Relaxed structures: In2Se3-tet on GaTe

In the stack, the two sheets are strained by up to about 3% to share a cell.

The stack (Ga14In14Se21Te14), relaxed in r2SCAN+rVV10:
63
Lattice="10.7126 0 0 -5.3563 9.2774 0 0 0 29.3957" pbc="T T F"
Te 4.591 0.883 6.996
Te 0.765 2.209 6.995
Te 7.652 3.535 6.996
Te 3.825 4.859 6.995
Te 0 6.185 6.995
Te -3.826 7.51 6.994
Te 3.061 8.835 6.995
Ga 0 0 8.261
Ga 6.887 1.325 8.261
Ga 3.06 2.65 8.261
Ga -0.765 3.976 8.261
Ga 6.121 5.302 8.261
Ga 2.296 6.627 8.261
Ga -1.531 7.951 8.261
Ga 0.001 0 10.683
Ga 6.888 1.325 10.681
Ga 3.059 2.651 10.682
Ga -0.764 3.977 10.683
Ga 6.121 5.303 10.681
Ga 2.294 6.627 10.684
Ga -1.531 7.95 10.682
Te 4.595 0.878 11.946
Te 7.648 3.541 11.946
Te 0.765 2.207 11.962
Te 3.821 4.856 11.955
Te 0.001 6.186 11.964
Te -3.828 7.511 11.962
Te 3.067 8.839 11.957
Se 0.309 0.169 15.649
Se 1.076 4.147 15.649
Se -1.986 6.796 15.65
Se 4.131 1.501 15.665
Se 7.964 2.814 15.664
Se 4.907 5.475 15.657
Se 1.835 8.12 15.654
In 8.728 0.61 16.89
In 1.838 1.938 16.889
In 5.666 3.263 16.891
In -1.219 4.589 16.888
In 2.604 5.912 16.887
In 6.431 7.239 16.888
In -0.455 8.561 16.889
Se 8.728 0.61 19.404
Se 1.839 1.938 19.404
Se 5.667 3.263 19.405
Se -1.22 4.588 19.403
Se 2.606 5.913 19.403
Se 6.433 7.24 19.404
Se -0.456 8.564 19.403
In 6.432 1.054 21.084
In -0.454 2.379 21.084
In 3.372 3.705 21.084
In 7.197 5.03 21.084
In 0.311 6.356 21.084
In 4.137 7.681 21.084
In -2.75 9.006 21.084
Se 0.31 0.17 22.391
Se 4.136 1.495 22.391
Se 7.962 2.82 22.391
Se 1.075 4.146 22.391
Se 4.901 5.471 22.391
Se -1.986 6.796 22.391
Se 1.84 8.122 22.391
